Relaxed structures from a DFT study of CH3C(N)NCCH2 adsorbed on Cu(111)

They can include metastable forms and reference structures, such as a clean host or a free molecule. Learned potentials proposed many of the starting structures, and made any amorphous part.

A slab (C4Cu64H5N2), relaxed in rev-vdW-DF2 with the first 32 atoms held:
75
Lattice="10.2041 0 0 -5.102 8.837 0 0 0 25" pbc="T T F"
Cu 1.276 0.736 6
Cu 3.826 0.736 6
Cu 6.378 0.736 6
Cu 8.929 0.736 6
Cu 0 2.946 6
Cu 2.551 2.946 6
Cu 5.102 2.946 6
Cu 7.653 2.946 6
Cu -1.276 5.155 6
Cu 1.275 5.155 6
Cu 3.826 5.155 6
Cu 6.378 5.155 6
Cu -2.551 7.364 6
Cu 0 7.364 6
Cu 2.551 7.364 6
Cu 5.102 7.364 6
Cu 0 0 8.083
Cu 2.551 0 8.083
Cu 5.102 0 8.083
Cu 7.653 0 8.083
Cu -1.276 2.209 8.083
Cu 1.275 2.209 8.083
Cu 3.826 2.209 8.083
Cu 6.378 2.209 8.083
Cu -2.551 4.418 8.083
Cu 0 4.418 8.083
Cu 2.551 4.418 8.083
Cu 5.102 4.418 8.083
Cu -3.827 6.628 8.083
Cu -1.276 6.628 8.083
Cu 1.276 6.628 8.083
Cu 3.826 6.628 8.083
Cu 5.076 1.488 10.133
Cu -1.305 3.686 10.131
Cu 1.256 3.693 10.142
Cu 3.802 3.688 10.141
Cu -2.586 5.906 10.143
Cu -0.021 5.911 10.138
Cu 2.536 5.909 10.137
Cu 5.089 5.905 10.149
Cu 1.249 8.123 10.133
Cu -0.025 1.461 10.195
Cu 2.501 1.48 10.185
Cu 7.646 1.473 10.162
Cu 6.347 3.72 10.18
Cu -3.847 8.132 10.155
Cu -1.314 8.114 10.158
Cu 3.805 8.132 10.176
Cu 3.811 0.772 12.206
Cu 6.329 0.751 12.204
Cu 5.058 2.947 12.202
Cu -0.019 3.017 12.156
Cu 2.53 2.983 12.215
Cu 7.614 2.958 12.18
Cu -1.276 5.168 12.166
Cu 1.25 5.186 12.216
Cu 3.766 5.154 12.183
Cu -2.52 7.411 12.211
Cu -0.021 7.387 12.199
Cu 2.487 7.378 12.188
Cu 5.013 7.402 12.169
Cu 6.357 5.084 12.341
Cu 1.275 0.808 12.385
Cu 8.846 0.778 12.383
N 6.301 6.671 13.416
C 0.35 0.488 14.161
H -0.672 2.389 14.255
C 9.404 1.301 14.358
C -3.875 7.16 14.662
N -4.436 8.334 14.959
H 8.702 1.02 15.154
H -2.202 6.1 15.466
C -3.226 6.376 15.764
H 6.428 5.437 15.936
H -3.201 6.956 16.694

A slab (C4Cu64H5N2), relaxed in rev-vdW-DF2 with the first 32 atoms held:
75
Lattice="10.2041 0 0 -5.102 8.837 0 0 0 25" pbc="T T F"
Cu 1.276 0.736 6
Cu 3.826 0.736 6
Cu 6.378 0.736 6
Cu 8.929 0.736 6
Cu 0 2.946 6
Cu 2.551 2.946 6
Cu 5.102 2.946 6
Cu 7.653 2.946 6
Cu -1.276 5.155 6
Cu 1.275 5.155 6
Cu 3.826 5.155 6
Cu 6.378 5.155 6
Cu -2.551 7.364 6
Cu 0 7.364 6
Cu 2.551 7.364 6
Cu 5.102 7.364 6
Cu 0 0 8.083
Cu 2.551 0 8.083
Cu 5.102 0 8.083
Cu 7.653 0 8.083
Cu -1.276 2.209 8.083
Cu 1.275 2.209 8.083
Cu 3.826 2.209 8.083
Cu 6.378 2.209 8.083
Cu -2.551 4.418 8.083
Cu 0 4.418 8.083
Cu 2.551 4.418 8.083
Cu 5.102 4.418 8.083
Cu -3.827 6.628 8.083
Cu -1.276 6.628 8.083
Cu 1.276 6.628 8.083
Cu 3.826 6.628 8.083
Cu -0.026 1.494 10.134
Cu -1.297 3.701 10.127
Cu 1.242 3.7 10.141
Cu 3.791 3.698 10.139
Cu 6.355 3.694 10.132
Cu 2.515 5.908 10.141
Cu 5.068 5.91 10.138
Cu 3.791 8.127 10.132
Cu 2.534 1.482 10.162
Cu 5.074 1.478 10.155
Cu 7.608 1.484 10.165
Cu -2.58 5.927 10.172
Cu -0.033 5.937 10.178
Cu -3.84 8.109 10.173
Cu -1.318 8.109 10.192
Cu 1.233 8.121 10.158
Cu 1.229 0.775 12.201
Cu 3.753 0.779 12.234
Cu 8.923 0.763 12.197
Cu -0.031 2.968 12.214
Cu 2.508 2.975 12.211
Cu 5.063 2.999 12.174
Cu 7.639 2.994 12.19
Cu -1.305 5.145 12.185
Cu 6.314 5.149 12.168
Cu 1.245 5.165 12.21
Cu 3.779 5.169 12.214
Cu 2.544 7.363 12.179
Cu 5.033 7.382 12.179
Cu 6.426 0.823 12.252
Cu -0.068 7.322 12.292
Cu -2.655 7.345 12.365
N 0.158 8.814 13.539
H -2.963 5.84 14.626
C -3.041 6.931 14.614
H -4.043 7.351 14.749
C 5.006 0.23 14.772
H 6.432 1.8 15.038
C -1.997 7.643 15.06
N -1.071 8.299 15.486
C 5.645 1.291 15.607
H 4.89 2.03 15.925
H 6.067 0.848 16.522

A slab (C4Cu64H5N2), relaxed in rev-vdW-DF2 with the first 32 atoms held:
75
Lattice="10.2041 0 0 -5.102 8.837 0 0 0 25" pbc="T T F"
Cu 1.276 0.736 6
Cu 3.826 0.736 6
Cu 6.378 0.736 6
Cu 8.929 0.736 6
Cu 0 2.946 6
Cu 2.551 2.946 6
Cu 5.102 2.946 6
Cu 7.653 2.946 6
Cu -1.276 5.155 6
Cu 1.275 5.155 6
Cu 3.826 5.155 6
Cu 6.378 5.155 6
Cu -2.551 7.364 6
Cu 0 7.364 6
Cu 2.551 7.364 6
Cu 5.102 7.364 6
Cu 0 0 8.083
Cu 2.551 0 8.083
Cu 5.102 0 8.083
Cu 7.653 0 8.083
Cu -1.276 2.209 8.083
Cu 1.275 2.209 8.083
Cu 3.826 2.209 8.083
Cu 6.378 2.209 8.083
Cu -2.551 4.418 8.083
Cu 0 4.418 8.083
Cu 2.551 4.418 8.083
Cu 5.102 4.418 8.083
Cu -3.827 6.628 8.083
Cu -1.276 6.628 8.083
Cu 1.276 6.628 8.083
Cu 3.826 6.628 8.083
Cu 5.076 1.489 10.147
Cu -1.295 3.687 10.145
Cu 1.25 3.7 10.13
Cu 3.79 3.686 10.144
Cu 6.351 3.698 10.132
Cu -2.574 5.916 10.14
Cu 5.075 5.91 10.122
Cu -1.305 8.12 10.14
Cu 1.252 8.126 10.144
Cu -0.037 1.471 10.2
Cu 2.498 1.492 10.184
Cu 7.656 1.473 10.195
Cu -0.003 5.895 10.182
Cu 2.512 5.903 10.169
Cu -3.85 8.148 10.161
Cu 3.803 8.131 10.151
Cu 5.085 7.345 12.141
Cu 3.8 0.759 12.205
Cu 6.323 0.767 12.222
Cu -0.089 2.96 12.184
Cu 2.573 2.989 12.216
Cu 5.08 2.969 12.201
Cu 7.593 2.986 12.197
Cu -1.343 5.204 12.191
Cu 3.837 5.201 12.175
Cu 6.349 5.176 12.202
Cu -2.572 7.389 12.208
Cu -0.04 7.406 12.207
Cu 2.503 7.409 12.17
Cu 1.26 0.718 12.395
Cu 8.848 0.745 12.386
Cu 1.282 5.272 12.367
N 1.17 3.688 13.448
C 0.356 1.033 14.19
H 4.401 7.988 14.254
C 9.401 0.238 14.376
C 1.257 3.185 14.683
N 0.705 2.007 14.99
H 8.701 0.525 15.171
H 2.927 4.309 15.407
C 1.948 3.957 15.768
H 1.359 4.851 16.028
H 2.076 3.34 16.664

A slab (C4Cu64H5N2), relaxed in rev-vdW-DF2 with the first 32 atoms held:
75
Lattice="10.2041 0 0 -5.102 8.837 0 0 0 25" pbc="T T F"
Cu 1.276 0.736 6
Cu 3.826 0.736 6
Cu 6.378 0.736 6
Cu 8.929 0.736 6
Cu 0 2.946 6
Cu 2.551 2.946 6
Cu 5.102 2.946 6
Cu 7.653 2.946 6
Cu -1.276 5.155 6
Cu 1.275 5.155 6
Cu 3.826 5.155 6
Cu 6.378 5.155 6
Cu -2.551 7.364 6
Cu 0 7.364 6
Cu 2.551 7.364 6
Cu 5.102 7.364 6
Cu 0 0 8.083
Cu 2.551 0 8.083
Cu 5.102 0 8.083
Cu 7.653 0 8.083
Cu -1.276 2.209 8.083
Cu 1.275 2.209 8.083
Cu 3.826 2.209 8.083
Cu 6.378 2.209 8.083
Cu -2.551 4.418 8.083
Cu 0 4.418 8.083
Cu 2.551 4.418 8.083
Cu 5.102 4.418 8.083
Cu -3.827 6.628 8.083
Cu -1.276 6.628 8.083
Cu 1.276 6.628 8.083
Cu 3.826 6.628 8.083
Cu -0.027 1.495 10.134
Cu -1.302 3.697 10.132
Cu -2.576 5.897 10.141
Cu 2.522 5.895 10.131
Cu 5.082 5.902 10.142
Cu -3.842 8.118 10.137
Cu -1.289 8.114 10.149
Cu 1.24 8.115 10.143
Cu 3.805 8.12 10.138
Cu 2.529 1.504 10.176
Cu 5.081 1.504 10.155
Cu 7.615 1.486 10.158
Cu 1.268 3.682 10.162
Cu 3.802 3.67 10.195
Cu 6.327 3.689 10.185
Cu -0.03 5.929 10.18
Cu 1.211 0.75 12.188
Cu 3.737 0.774 12.168
Cu 6.407 0.782 12.212
Cu 8.907 0.759 12.2
Cu -0.049 2.959 12.204
Cu 7.637 2.98 12.206
Cu -1.32 5.156 12.202
Cu 1.236 5.167 12.18
Cu 3.807 5.226 12.156
Cu 6.357 5.191 12.215
Cu -2.612 7.364 12.183
Cu 2.55 7.376 12.166
Cu 5.076 7.394 12.216
Cu -0.021 7.292 12.341
Cu 2.468 2.987 12.384
Cu 5.102 3.016 12.386
N 5.024 0.042 13.415
C 4.177 2.697 14.162
H 3.16 4.599 14.255
C 3.029 3.513 14.358
C 5.048 0.529 14.663
N 4.49 1.704 14.96
H 2.326 3.234 15.153
H 1.58 8.237 15.455
C 0.579 8.573 15.768
H -0.017 7.67 15.972
H 5.754 0.333 16.684

A slab (C4Cu64H5N2), relaxed in rev-vdW-DF2 with the first 32 atoms held:
75
Lattice="10.2041 0 0 -5.102 8.837 0 0 0 25" pbc="T T F"
Cu 1.276 0.736 6
Cu 3.826 0.736 6
Cu 6.378 0.736 6
Cu 8.929 0.736 6
Cu 0 2.946 6
Cu 2.551 2.946 6
Cu 5.102 2.946 6
Cu 7.653 2.946 6
Cu -1.276 5.155 6
Cu 1.275 5.155 6
Cu 3.826 5.155 6
Cu 6.378 5.155 6
Cu -2.551 7.364 6
Cu 0 7.364 6
Cu 2.551 7.364 6
Cu 5.102 7.364 6
Cu 0 0 8.083
Cu 2.551 0 8.083
Cu 5.102 0 8.083
Cu 7.653 0 8.083
Cu -1.276 2.209 8.083
Cu 1.275 2.209 8.083
Cu 3.826 2.209 8.083
Cu 6.378 2.209 8.083
Cu -2.551 4.418 8.083
Cu 0 4.418 8.083
Cu 2.551 4.418 8.083
Cu 5.102 4.418 8.083
Cu -3.827 6.628 8.083
Cu -1.276 6.628 8.083
Cu 1.276 6.628 8.083
Cu 3.826 6.628 8.083
Cu 2.533 1.478 10.149
Cu -1.308 3.694 10.134
Cu 1.252 3.687 10.137
Cu 3.809 3.701 10.141
Cu 6.352 3.697 10.132
Cu -0.027 5.9 10.138
Cu 2.532 5.903 10.142
Cu -1.306 8.124 10.143
Cu 1.257 8.124 10.131
Cu -0.038 1.476 10.176
Cu 5.055 1.48 10.18
Cu 7.65 1.479 10.162
Cu -2.581 5.918 10.158
Cu 5.071 5.932 10.185
Cu -3.864 8.103 10.155
Cu 3.825 8.128 10.196
Cu 1.198 0.795 12.168
Cu 6.348 0.764 12.18
Cu -0.044 2.995 12.188
Cu 2.521 2.999 12.183
Cu 5.079 2.984 12.202
Cu 7.617 2.981 12.204
Cu -1.306 5.162 12.199
Cu 1.236 5.162 12.216
Cu 3.785 5.155 12.215
Cu 6.339 5.152 12.206
Cu -2.576 7.315 12.211
Cu 2.48 7.345 12.156
Cu -0.011 7.359 12.166
Cu 3.879 0.791 12.341
Cu 8.852 0.788 12.384
Cu 5.04 7.329 12.387
N 2.476 0.047 13.415
C 4.856 8.292 14.163
H 2.699 8.227 14.256
C 8.679 0.044 14.359
C -3.035 8.618 14.662
N -4.332 8.515 14.96
H 8.571 0.793 15.154
H -1.273 7.712 15.465
C -2.03 8.454 15.764
H 3.602 0.567 15.936
H -2.517 8.138 16.693
